Relaxed structures from a DFT study of Mo(PF3)6 adsorbed on Mo(110) precovered with 4.6 N per nm²

They can include metastable forms and reference structures, such as a clean host or a free molecule. Learned potentials proposed many of the starting structures, and made any amorphous part.

A slab (F18Mo101N8P6), relaxed in rev-vdW-DF2 with the first 50 atoms held:
133
Lattice="13.6343 0 0 -4.5448 12.8545 0 0 0 30" pbc="T T F"
Mo 0 0 6
Mo 2.727 0 6
Mo 5.454 0 6
Mo 8.181 0 6
Mo 10.907 0 6
Mo -0.909 2.571 6
Mo 1.818 2.571 6
Mo 4.545 2.571 6
Mo 7.272 2.571 6
Mo 9.998 2.571 6
Mo -1.818 5.142 6
Mo 0.909 5.142 6
Mo 3.636 5.142 6
Mo 6.363 5.142 6
Mo 9.089 5.142 6
Mo -2.727 7.713 6
Mo 0 7.713 6
Mo 2.727 7.713 6
Mo 5.454 7.713 6
Mo 8.181 7.713 6
Mo -3.636 10.284 6
Mo -0.909 10.284 6
Mo 1.818 10.284 6
Mo 4.545 10.284 6
Mo 7.272 10.284 6
Mo 0.909 1.286 8.226
Mo 3.636 1.286 8.226
Mo 6.363 1.286 8.226
Mo 9.089 1.286 8.226
Mo 11.816 1.286 8.226
Mo 0 3.856 8.226
Mo 2.727 3.856 8.226
Mo 5.454 3.856 8.226
Mo 8.181 3.856 8.226
Mo 10.907 3.856 8.226
Mo -0.909 6.427 8.226
Mo 1.818 6.427 8.226
Mo 4.545 6.427 8.226
Mo 7.272 6.427 8.226
Mo 9.999 6.427 8.226
Mo -1.818 8.998 8.226
Mo 0.909 8.998 8.226
Mo 3.636 8.998 8.226
Mo 6.363 8.998 8.226
Mo 9.089 8.998 8.226
Mo -2.727 11.569 8.226
Mo 0 11.569 8.226
Mo 2.727 11.569 8.226
Mo 5.454 11.569 8.226
Mo 8.181 11.569 8.226
Mo 10.939 0.003 10.408
Mo 12.734 2.54 10.409
Mo 7.269 2.6 10.428
Mo 9.996 2.572 10.448
Mo 0.903 5.143 10.439
Mo 6.363 5.142 10.408
Mo 9.061 5.134 10.428
Mo 2.705 7.729 10.388
Mo 10.883 7.688 10.444
Mo -0.93 10.299 10.389
Mo 4.541 10.289 10.441
Mo 5.467 0.029 10.45
Mo 8.191 0.013 10.486
Mo 1.829 2.587 10.465
Mo 4.546 2.586 10.459
Mo 11.808 5.126 10.485
Mo 3.63 5.159 10.498
Mo -0.019 7.722 10.507
Mo 5.435 7.712 10.498
Mo 8.166 7.707 10.459
Mo -3.608 10.273 10.471
Mo 1.803 10.299 10.511
Mo 7.26 10.268 10.464
Mo -4.51 12.83 10.454
Mo -1.799 12.831 10.472
Mo 9.112 1.346 12.594
Mo 11.741 1.339 12.574
Mo 3.6 1.368 12.634
Mo -0.152 3.631 12.645
Mo 10.859 3.815 12.595
Mo 5.426 3.858 12.643
Mo 8.168 3.865 12.573
Mo 4.546 6.425 12.573
Mo 7.262 6.452 12.644
Mo 1.899 6.567 12.62
Mo 3.53 8.874 12.625
Mo 9 9.005 12.631
Mo 0.798 9.081 12.585
Mo 5.616 11.789 12.644
Mo 0.932 1.211 12.654
Mo 6.481 1.3 12.656
Mo 10.026 6.312 12.653
Mo -1.948 8.727 12.701
Mo 8.259 11.572 12.652
Mo 0.216 11.787 12.72
Mo 2.498 3.969 12.794
Mo -0.706 6.191 12.778
Mo 6.181 9.175 12.793
Mo -2.541 11.441 12.75
Mo 3.018 11.454 12.79
N -0.957 10.315 13.38
N 0.92 5.082 13.562
N 4.609 10.291 13.561
N 3.975 2.985 13.685
N -2.175 7.082 13.75
N 7.595 8.108 13.685
N -3.987 12.458 13.716
N 1.697 12.553 13.757
F 9.854 9.317 15.698
F 0.234 7.734 15.844
F 0.286 10.583 16.348
F -1.926 11.478 16.304
F 9.669 7.049 16.425
F -1.193 5.957 16.555
P 9.982 8.47 17.03
P -0.508 7.244 17.152
P -0.984 10.671 17.278
F 8.539 8.772 17.599
F 0.727 6.524 17.824
F -0.507 11.894 18.161
Mo -1.781 8.765 18.45
F -3.875 11.406 18.975
F 1.501 9.314 19.201
F 9.615 6.448 19.64
F -1.807 5.574 19.719
P -3.112 10.246 19.73
P 11.097 6.972 19.784
P 0.106 8.979 19.864
F 9.292 9.672 20.535
F 0.569 7.735 20.717
F -2.489 11.117 20.884
F 0.152 10.056 21.012
F -2.525 7.145 21.354

A slab (F18Mo101N8P6), relaxed in rev-vdW-DF2 with the first 50 atoms held:
133
Lattice="13.6343 0 0 -4.5448 12.8545 0 0 0 30" pbc="T T F"
Mo 0 0 6
Mo 2.727 0 6
Mo 5.454 0 6
Mo 8.181 0 6
Mo 10.907 0 6
Mo -0.909 2.571 6
Mo 1.818 2.571 6
Mo 4.545 2.571 6
Mo 7.272 2.571 6
Mo 9.998 2.571 6
Mo -1.818 5.142 6
Mo 0.909 5.142 6
Mo 3.636 5.142 6
Mo 6.363 5.142 6
Mo 9.089 5.142 6
Mo -2.727 7.713 6
Mo 0 7.713 6
Mo 2.727 7.713 6
Mo 5.454 7.713 6
Mo 8.181 7.713 6
Mo -3.636 10.284 6
Mo -0.909 10.284 6
Mo 1.818 10.284 6
Mo 4.545 10.284 6
Mo 7.272 10.284 6
Mo 0.909 1.286 8.226
Mo 3.636 1.286 8.226
Mo 6.363 1.286 8.226
Mo 9.089 1.286 8.226
Mo 11.816 1.286 8.226
Mo 0 3.856 8.226
Mo 2.727 3.856 8.226
Mo 5.454 3.856 8.226
Mo 8.181 3.856 8.226
Mo 10.907 3.856 8.226
Mo -0.909 6.427 8.226
Mo 1.818 6.427 8.226
Mo 4.545 6.427 8.226
Mo 7.272 6.427 8.226
Mo 9.999 6.427 8.226
Mo -1.818 8.998 8.226
Mo 0.909 8.998 8.226
Mo 3.636 8.998 8.226
Mo 6.363 8.998 8.226
Mo 9.089 8.998 8.226
Mo -2.727 11.569 8.226
Mo 0 11.569 8.226
Mo 2.727 11.569 8.226
Mo 5.454 11.569 8.226
Mo 8.181 11.569 8.226
Mo 5.469 0.03 10.444
Mo 10.94 0.002 10.409
Mo 12.733 2.54 10.408
Mo 7.269 2.6 10.429
Mo 9.996 2.572 10.448
Mo 0.903 5.143 10.441
Mo 6.363 5.142 10.408
Mo 9.061 5.135 10.428
Mo 2.705 7.727 10.388
Mo -0.931 10.298 10.389
Mo 4.543 10.288 10.439
Mo 8.193 0.013 10.485
Mo 1.829 2.587 10.464
Mo 4.545 2.586 10.46
Mo 11.808 5.127 10.486
Mo 3.63 5.159 10.498
Mo -0.019 7.722 10.511
Mo 5.436 7.712 10.498
Mo 8.167 7.707 10.459
Mo 10.885 7.69 10.45
Mo -3.608 10.273 10.472
Mo 1.802 10.298 10.507
Mo 7.26 10.268 10.465
Mo -4.51 12.83 10.454
Mo -1.799 12.832 10.471
Mo 9.113 1.345 12.595
Mo 11.742 1.338 12.574
Mo 3.6 1.366 12.631
Mo -0.152 3.63 12.644
Mo 10.858 3.814 12.594
Mo 5.427 3.856 12.644
Mo 8.167 3.865 12.573
Mo 4.548 6.426 12.573
Mo 7.261 6.453 12.644
Mo 1.899 6.567 12.625
Mo 3.532 8.875 12.619
Mo 9.001 9.004 12.634
Mo 0.793 9.074 12.585
Mo 5.617 11.787 12.645
Mo 0.933 1.21 12.652
Mo 6.481 1.298 12.655
Mo 10.024 6.309 12.657
Mo -1.952 8.722 12.719
Mo -2.543 11.436 12.749
Mo 8.259 11.572 12.654
Mo 0.213 11.782 12.702
Mo 2.5 3.968 12.793
Mo -0.703 6.19 12.79
Mo 6.18 9.176 12.794
Mo 3.018 11.456 12.777
N -0.955 10.318 13.379
N 0.923 5.078 13.562
N 4.605 10.293 13.56
N 3.977 2.988 13.686
N 7.6 8.112 13.685
N -3.984 12.46 13.716
N -2.18 7.07 13.756
N 1.689 12.543 13.75
F 3.608 0.307 15.751
F 2.006 9.99 15.798
F -0.626 8.913 16.266
F -2.288 10.626 16.331
F 5.658 1.283 16.489
F 3.138 11.957 16.538
P 4.454 0.457 17.081
P 2.202 10.833 17.122
P -1.163 10.018 17.254
F 3.652 1.673 17.692
F 3.335 9.938 17.764
F -2.097 9.08 18.121
Mo 0.331 11.425 18.45
F -2.889 12.39 19.032
F 1.036 8.152 19.106
F 6.224 1.47 19.703
F 3.302 12.583 19.728
P 0.832 9.552 19.81
P -1.521 12.091 19.765
P 1.734 12.75 19.808
F 3.116 0.576 20.596
F 2.162 9.557 20.66
F -0.147 9.078 20.947
F -2.088 11.169 20.907
F 1.588 12.637 21.376

A slab (F18Mo101N8P6), relaxed in rev-vdW-DF2 with the first 50 atoms held:
133
Lattice="13.6343 0 0 -4.5448 12.8545 0 0 0 30" pbc="T T F"
Mo 0 0 6
Mo 2.727 0 6
Mo 5.454 0 6
Mo 8.181 0 6
Mo 10.907 0 6
Mo -0.909 2.571 6
Mo 1.818 2.571 6
Mo 4.545 2.571 6
Mo 7.272 2.571 6
Mo 9.998 2.571 6
Mo -1.818 5.142 6
Mo 0.909 5.142 6
Mo 3.636 5.142 6
Mo 6.363 5.142 6
Mo 9.089 5.142 6
Mo -2.727 7.713 6
Mo 0 7.713 6
Mo 2.727 7.713 6
Mo 5.454 7.713 6
Mo 8.181 7.713 6
Mo -3.636 10.284 6
Mo -0.909 10.284 6
Mo 1.818 10.284 6
Mo 4.545 10.284 6
Mo 7.272 10.284 6
Mo 0.909 1.286 8.226
Mo 3.636 1.286 8.226
Mo 6.363 1.286 8.226
Mo 9.089 1.286 8.226
Mo 11.816 1.286 8.226
Mo 0 3.856 8.226
Mo 2.727 3.856 8.226
Mo 5.454 3.856 8.226
Mo 8.181 3.856 8.226
Mo 10.907 3.856 8.226
Mo -0.909 6.427 8.226
Mo 1.818 6.427 8.226
Mo 4.545 6.427 8.226
Mo 7.272 6.427 8.226
Mo 9.999 6.427 8.226
Mo -1.818 8.998 8.226
Mo 0.909 8.998 8.226
Mo 3.636 8.998 8.226
Mo 6.363 8.998 8.226
Mo 9.089 8.998 8.226
Mo -2.727 11.569 8.226
Mo 0 11.569 8.226
Mo 2.727 11.569 8.226
Mo 5.454 11.569 8.226
Mo 8.181 11.569 8.226
Mo 5.467 0.029 10.45
Mo 10.939 0.003 10.408
Mo 12.734 2.54 10.409
Mo 7.269 2.6 10.428
Mo 9.996 2.572 10.448
Mo 0.904 5.143 10.439
Mo 6.363 5.142 10.408
Mo 9.061 5.134 10.429
Mo 2.706 7.729 10.388
Mo 10.884 7.688 10.443
Mo -0.93 10.299 10.389
Mo 4.542 10.289 10.441
Mo 8.191 0.013 10.486
Mo 1.829 2.587 10.465
Mo 4.546 2.586 10.459
Mo 11.808 5.127 10.485
Mo 3.63 5.159 10.498
Mo -0.019 7.722 10.507
Mo 5.436 7.712 10.498
Mo 8.167 7.707 10.459
Mo -3.608 10.273 10.471
Mo 1.803 10.299 10.511
Mo 7.26 10.268 10.464
Mo -4.51 12.83 10.454
Mo -1.799 12.831 10.472
Mo 9.113 1.346 12.593
Mo 11.741 1.339 12.575
Mo 3.601 1.367 12.634
Mo -0.151 3.631 12.645
Mo 10.859 3.815 12.595
Mo 5.426 3.858 12.643
Mo 8.168 3.866 12.573
Mo 4.547 6.425 12.573
Mo 7.263 6.453 12.645
Mo 1.899 6.566 12.619
Mo 3.531 8.874 12.624
Mo 9.001 9.005 12.631
Mo 0.798 9.081 12.586
Mo 5.616 11.788 12.644
Mo 0.932 1.212 12.654
Mo 6.482 1.3 12.656
Mo 10.026 6.313 12.654
Mo -1.947 8.728 12.702
Mo 8.259 11.572 12.652
Mo 0.216 11.786 12.72
Mo 2.499 3.969 12.794
Mo -0.706 6.191 12.778
Mo 6.181 9.175 12.793
Mo -2.541 11.441 12.751
Mo 3.018 11.454 12.79
N -0.958 10.316 13.385
N 0.92 5.083 13.562
N 4.609 10.291 13.561
N 3.976 2.984 13.685
N -2.174 7.083 13.75
N 7.597 8.109 13.686
N -3.988 12.459 13.716
N 1.697 12.553 13.756
F 9.935 9.371 15.728
F 0.311 7.965 15.779
F 0.338 10.811 16.344
F -1.909 11.611 16.29
F 9.812 7.118 16.509
F -0.999 6.13 16.561
P -0.351 7.452 17.123
P 10.103 8.559 17.076
P -0.935 10.853 17.272
F 0.945 6.794 17.744
F 8.663 8.843 17.663
F -0.512 12.103 18.145
Mo -1.641 8.921 18.458
F -3.803 11.495 19.036
F 1.632 9.602 19.144
F -1.516 5.733 19.729
F 9.871 6.516 19.689
P -2.301 7.101 19.806
P 0.267 9.199 19.831
P -2.999 10.351 19.77
F 9.431 9.732 20.582
F 0.802 7.964 20.656
F -2.389 11.226 20.927
F 0.292 10.26 20.994
F -2.268 7.275 21.375

A slab (F18Mo101N8P6), relaxed in rev-vdW-DF2 with the first 50 atoms held:
133
Lattice="13.6343 0 0 -4.5448 12.8545 0 0 0 30" pbc="T T F"
Mo 0 0 6
Mo 2.727 0 6
Mo 5.454 0 6
Mo 8.181 0 6
Mo 10.907 0 6
Mo -0.909 2.571 6
Mo 1.818 2.571 6
Mo 4.545 2.571 6
Mo 7.272 2.571 6
Mo 9.998 2.571 6
Mo -1.818 5.142 6
Mo 0.909 5.142 6
Mo 3.636 5.142 6
Mo 6.363 5.142 6
Mo 9.089 5.142 6
Mo -2.727 7.713 6
Mo 0 7.713 6
Mo 2.727 7.713 6
Mo 5.454 7.713 6
Mo 8.181 7.713 6
Mo -3.636 10.284 6
Mo -0.909 10.284 6
Mo 1.818 10.284 6
Mo 4.545 10.284 6
Mo 7.272 10.284 6
Mo 0.909 1.286 8.226
Mo 3.636 1.286 8.226
Mo 6.363 1.286 8.226
Mo 9.089 1.286 8.226
Mo 11.816 1.286 8.226
Mo 0 3.856 8.226
Mo 2.727 3.856 8.226
Mo 5.454 3.856 8.226
Mo 8.181 3.856 8.226
Mo 10.907 3.856 8.226
Mo -0.909 6.427 8.226
Mo 1.818 6.427 8.226
Mo 4.545 6.427 8.226
Mo 7.272 6.427 8.226
Mo 9.999 6.427 8.226
Mo -1.818 8.998 8.226
Mo 0.909 8.998 8.226
Mo 3.636 8.998 8.226
Mo 6.363 8.998 8.226
Mo 9.089 8.998 8.226
Mo -2.727 11.569 8.226
Mo 0 11.569 8.226
Mo 2.727 11.569 8.226
Mo 5.454 11.569 8.226
Mo 8.181 11.569 8.226
Mo 5.433 0.017 10.387
Mo 1.795 2.586 10.391
Mo 7.268 2.577 10.44
Mo 9.121 5.144 10.408
Mo 5.451 7.743 10.428
Mo 8.179 7.715 10.449
Mo 10.916 7.681 10.408
Mo -0.914 10.284 10.436
Mo 4.544 10.284 10.407
Mo 7.244 10.277 10.429
Mo 2.708 0.009 10.507
Mo 8.162 0 10.498
Mo -0.881 2.56 10.472
Mo 4.529 2.586 10.511
Mo 9.987 2.556 10.464
Mo -1.783 5.117 10.455
Mo 0.928 5.119 10.472
Mo 3.649 5.171 10.45
Mo 6.373 5.155 10.486
Mo 0.012 7.728 10.464
Mo 2.728 7.728 10.459
Mo 1.812 10.301 10.497
Mo 9.989 10.268 10.485
Mo 6.349 12.849 10.457
Mo 9.067 12.83 10.45
Mo 6.256 1.163 12.624
Mo 11.727 1.292 12.63
Mo 3.524 1.367 12.584
Mo 8.343 4.078 12.644
Mo 1.782 6.509 12.634
Mo 7.294 6.488 12.594
Mo 9.924 6.48 12.574
Mo -1.97 8.771 12.639
Mo 3.608 9 12.643
Mo 6.349 9.008 12.571
Mo 9.04 8.956 12.597
Mo 2.729 11.567 12.573
Mo 5.441 11.595 12.64
Mo 0.084 11.711 12.618
Mo 0.773 1.007 12.715
Mo 10.986 3.86 12.654
Mo 2.943 4.077 12.721
Mo -0.885 6.351 12.654
Mo 4.665 6.443 12.657
Mo 8.207 11.451 12.656
Mo 8.906 1.465 12.79
Mo 0.184 3.725 12.752
Mo 5.745 3.743 12.788
Mo 0.683 9.11 12.791
Mo -2.522 11.333 12.775
N 1.772 2.6 13.367
N -0.894 10.223 13.547
N 7.335 2.58 13.56
N 10.319 0.4 13.679
N -1.259 4.746 13.719
N 2.159 8.126 13.685
N 4.426 4.841 13.757
N -3.987 12.21 13.764
F 2.898 0.023 15.921
F 7.336 11.665 15.916
F 12.512 1.117 16.016
F 9.219 9.565 16.109
F -2.1 10.027 16.416
F 1.606 1.941 16.486
P 7.873 12.713 16.966
P 2.109 0.607 17.16
P -3.452 10.15 17.216
F 11.026 0.208 17.627
F 3.355 1.214 17.918
F 10.327 8.827 18.072
Mo -3.963 12.137 18.403
F 7.128 9.916 18.848
F -0.793 11.16 19.19
F 12.447 2.015 19.535
P 8.088 10.892 19.64
P 0.129 1.172 19.75
F 1.15 2.375 19.775
P -2.167 11.591 19.841
F 6.978 11.657 20.461
F 8.53 9.884 20.766
F -1.598 12.687 20.826
F -2.288 10.413 20.879
F 0.001 0.969 21.31

A slab (F18Mo101N8P6), relaxed in rev-vdW-DF2 with the first 50 atoms held:
133
Lattice="13.6343 0 0 -4.5448 12.8545 0 0 0 30" pbc="T T F"
Mo 0 0 6
Mo 2.727 0 6
Mo 5.454 0 6
Mo 8.181 0 6
Mo 10.907 0 6
Mo -0.909 2.571 6
Mo 1.818 2.571 6
Mo 4.545 2.571 6
Mo 7.272 2.571 6
Mo 9.998 2.571 6
Mo -1.818 5.142 6
Mo 0.909 5.142 6
Mo 3.636 5.142 6
Mo 6.363 5.142 6
Mo 9.089 5.142 6
Mo -2.727 7.713 6
Mo 0 7.713 6
Mo 2.727 7.713 6
Mo 5.454 7.713 6
Mo 8.181 7.713 6
Mo -3.636 10.284 6
Mo -0.909 10.284 6
Mo 1.818 10.284 6
Mo 4.545 10.284 6
Mo 7.272 10.284 6
Mo 0.909 1.286 8.226
Mo 3.636 1.286 8.226
Mo 6.363 1.286 8.226
Mo 9.089 1.286 8.226
Mo 11.816 1.286 8.226
Mo 0 3.856 8.226
Mo 2.727 3.856 8.226
Mo 5.454 3.856 8.226
Mo 8.181 3.856 8.226
Mo 10.907 3.856 8.226
Mo -0.909 6.427 8.226
Mo 1.818 6.427 8.226
Mo 4.545 6.427 8.226
Mo 7.272 6.427 8.226
Mo 9.999 6.427 8.226
Mo -1.818 8.998 8.226
Mo 0.909 8.998 8.226
Mo 3.636 8.998 8.226
Mo 6.363 8.998 8.226
Mo 9.089 8.998 8.226
Mo -2.727 11.569 8.226
Mo 0 11.569 8.226
Mo 2.727 11.569 8.226
Mo 5.454 11.569 8.226
Mo 8.181 11.569 8.226
Mo 2.728 -0.001 10.408
Mo 10.902 0 10.437
Mo 12.704 2.587 10.382
Mo 0.907 5.147 10.439
Mo 9.07 5.156 10.395
Mo 2.758 7.715 10.409
Mo -0.912 10.312 10.429
Mo 1.815 10.285 10.448
Mo 4.553 10.253 10.409
Mo 0.881 12.847 10.429
Mo -0.003 0.016 10.496
Mo 7.249 2.549 10.45
Mo 1.802 2.569 10.496
Mo 4.531 2.565 10.459
Mo 9.978 2.582 10.509
Mo 3.624 5.125 10.464
Mo 6.39 5.132 10.471
Mo 11.799 5.157 10.51
Mo -2.714 7.742 10.451
Mo 0.009 7.725 10.486
Mo 5.488 7.689 10.454
Mo 8.199 7.691 10.471
Mo -3.634 10.299 10.46
Mo 7.283 10.301 10.464
Mo 3.627 12.841 10.485
Mo 0.912 1.284 12.572
Mo 3.626 1.31 12.644
Mo 11.899 1.42 12.603
Mo -0.098 3.734 12.607
Mo 5.364 3.863 12.634
Mo 10.796 3.936 12.591
Mo 1.978 6.643 12.644
Mo 0.933 9.058 12.595
Mo 3.559 9.053 12.575
Mo 9.053 9.081 12.635
Mo 5.303 11.346 12.643
Mo 2.678 11.527 12.595
Mo -2.754 11.57 12.645
Mo -0.013 11.578 12.573
Mo 6.389 1.169 12.659
Mo 8.039 3.583 12.72
Mo 7.447 6.304 12.749
Mo 4.619 6.431 12.652
Mo 10.21 6.652 12.72
Mo 6.385 8.928 12.653
Mo -1.699 9.011 12.659
Mo 9.293 1.053 12.78
Mo 2.548 4.032 12.793
Mo -0.62 6.312 12.783
Mo 7.956 11.68 12.792
N 9.031 5.184 13.368
N 0.97 5.146 13.561
N 6.379 12.798 13.555
N 3.967 2.967 13.688
N 6.003 7.325 13.719
N 9.432 10.697 13.689
N 7.823 1.929 13.758
N -1.938 7.406 13.76
F 10.893 3.722 15.391
F 0.008 2.02 16.091
F 9.496 0.746 16.404
F -1.062 5.071 16.41
F 12.345 0.074 16.55
P 11.278 4.28 16.841
F 10.274 5.492 16.856
F 8.303 2.701 17.055
P 12.841 1.37 17.293
P 9.4 1.725 17.632
F 0.442 0.728 18.04
F 8.453 0.847 18.54
Mo 11.352 2.691 18.575
F 0.972 3.781 18.759
P -0.422 3.82 19.498
F -0.523 5.388 19.671
F 6.654 12.326 19.667
F 9.788 5.52 19.758
P 9.988 3.98 20.016
P 11.387 0.953 20.183
F 8.472 3.595 20.233
F 0.089 3.479 20.949
F 12.663 0.709 21.074
F 10.306 0.916 21.331
F 10.403 4.069 21.538

A slab (F18Mo101N8P6), relaxed in rev-vdW-DF2 with the first 50 atoms held:
133
Lattice="13.6343 0 0 -4.5448 12.8545 0 0 0 30" pbc="T T F"
Mo 0 0 6
Mo 2.727 0 6
Mo 5.454 0 6
Mo 8.181 0 6
Mo 10.907 0 6
Mo -0.909 2.571 6
Mo 1.818 2.571 6
Mo 4.545 2.571 6
Mo 7.272 2.571 6
Mo 9.998 2.571 6
Mo -1.818 5.142 6
Mo 0.909 5.142 6
Mo 3.636 5.142 6
Mo 6.363 5.142 6
Mo 9.09 5.142 6
Mo -2.727 7.713 6
Mo 0 7.713 6
Mo 2.727 7.713 6
Mo 5.454 7.713 6
Mo 8.181 7.713 6
Mo -3.636 10.284 6
Mo -0.909 10.284 6
Mo 1.818 10.284 6
Mo 4.545 10.284 6
Mo 7.272 10.284 6
Mo 0.909 1.286 8.226
Mo 3.636 1.286 8.226
Mo 6.363 1.286 8.226
Mo 9.09 1.286 8.226
Mo 11.816 1.286 8.226
Mo 0 3.856 8.226
Mo 2.727 3.856 8.226
Mo 5.454 3.856 8.226
Mo 8.181 3.856 8.226
Mo 10.907 3.856 8.226
Mo -0.909 6.427 8.226
Mo 1.818 6.427 8.226
Mo 4.545 6.427 8.226
Mo 7.272 6.427 8.226
Mo 9.998 6.427 8.226
Mo -1.818 8.998 8.226
Mo 0.909 8.998 8.226
Mo 3.636 8.998 8.226
Mo 6.363 8.998 8.226
Mo 9.09 8.998 8.226
Mo -2.727 11.569 8.226
Mo 0 11.569 8.226
Mo 2.727 11.569 8.226
Mo 5.454 11.569 8.226
Mo 8.181 11.569 8.226
Mo 10.941 0.003 10.408
Mo 12.733 2.538 10.41
Mo 7.268 2.601 10.428
Mo 9.997 2.572 10.448
Mo 0.902 5.141 10.441
Mo 6.361 5.143 10.407
Mo 9.06 5.135 10.427
Mo 2.704 7.729 10.389
Mo 10.885 7.691 10.449
Mo -0.93 10.299 10.392
Mo 4.543 10.291 10.441
Mo 5.467 0.029 10.45
Mo 8.192 0.015 10.485
Mo 1.831 2.587 10.463
Mo 4.545 2.587 10.458
Mo 11.806 5.126 10.484
Mo 3.63 5.16 10.498
Mo -0.019 7.722 10.509
Mo 5.435 7.712 10.498
Mo 8.166 7.707 10.458
Mo -3.607 10.273 10.472
Mo 1.803 10.3 10.51
Mo 7.261 10.265 10.462
Mo -4.509 12.829 10.452
Mo -1.798 12.831 10.472
Mo 0.935 1.213 12.647
Mo 9.11 1.341 12.588
Mo 11.742 1.336 12.577
Mo 3.601 1.367 12.634
Mo -0.145 3.635 12.639
Mo 10.865 3.814 12.591
Mo 5.426 3.859 12.644
Mo 8.163 3.866 12.566
Mo 10.023 6.317 12.645
Mo 4.547 6.426 12.573
Mo 7.261 6.452 12.643
Mo 1.899 6.567 12.625
Mo 3.53 8.876 12.625
Mo 9.001 9.005 12.634
Mo 0.796 9.08 12.586
Mo 8.259 11.567 12.647
Mo 5.615 11.779 12.636
Mo 6.479 1.3 12.655
Mo -1.951 8.724 12.722
Mo 0.215 11.788 12.723
Mo 2.503 3.969 12.794
Mo -0.704 6.193 12.782
Mo 6.182 9.172 12.793
Mo -2.543 11.441 12.757
Mo 3.017 11.455 12.787
N -0.958 10.319 13.384
N 0.923 5.08 13.565
N 4.608 10.291 13.565
N 3.978 2.982 13.687
N 7.604 8.11 13.687
N -3.993 12.465 13.716
N -2.18 7.066 13.754
N 1.699 12.555 13.759
F 10.747 4.469 15.614
F 11.837 0.889 15.687
F 8.983 0.98 16.034
F -0.156 2.485 16.352
F 8.089 3.157 16.406
P 12.337 1.609 17.006
F -1.253 5.378 17.086
P 8.888 2.045 17.196
P 11.009 4.612 17.174
F 10.073 5.857 17.424
F 13.249 0.442 17.548
F 7.662 1.411 17.962
Mo 10.795 2.648 18.468
F 5.85 12.136 18.702
F 7.909 4.189 19.538
P 10.576 0.576 19.59
F 0.386 2.631 19.684
P -1.046 3.262 19.881
P 9.371 3.789 19.976
F -0.607 4.773 19.973
F 11.745 0.044 20.506
F 9.831 5.205 20.499
F 9.382 0.321 20.585
F 12.445 2.988 21.429
F 9.016 3.15 21.372
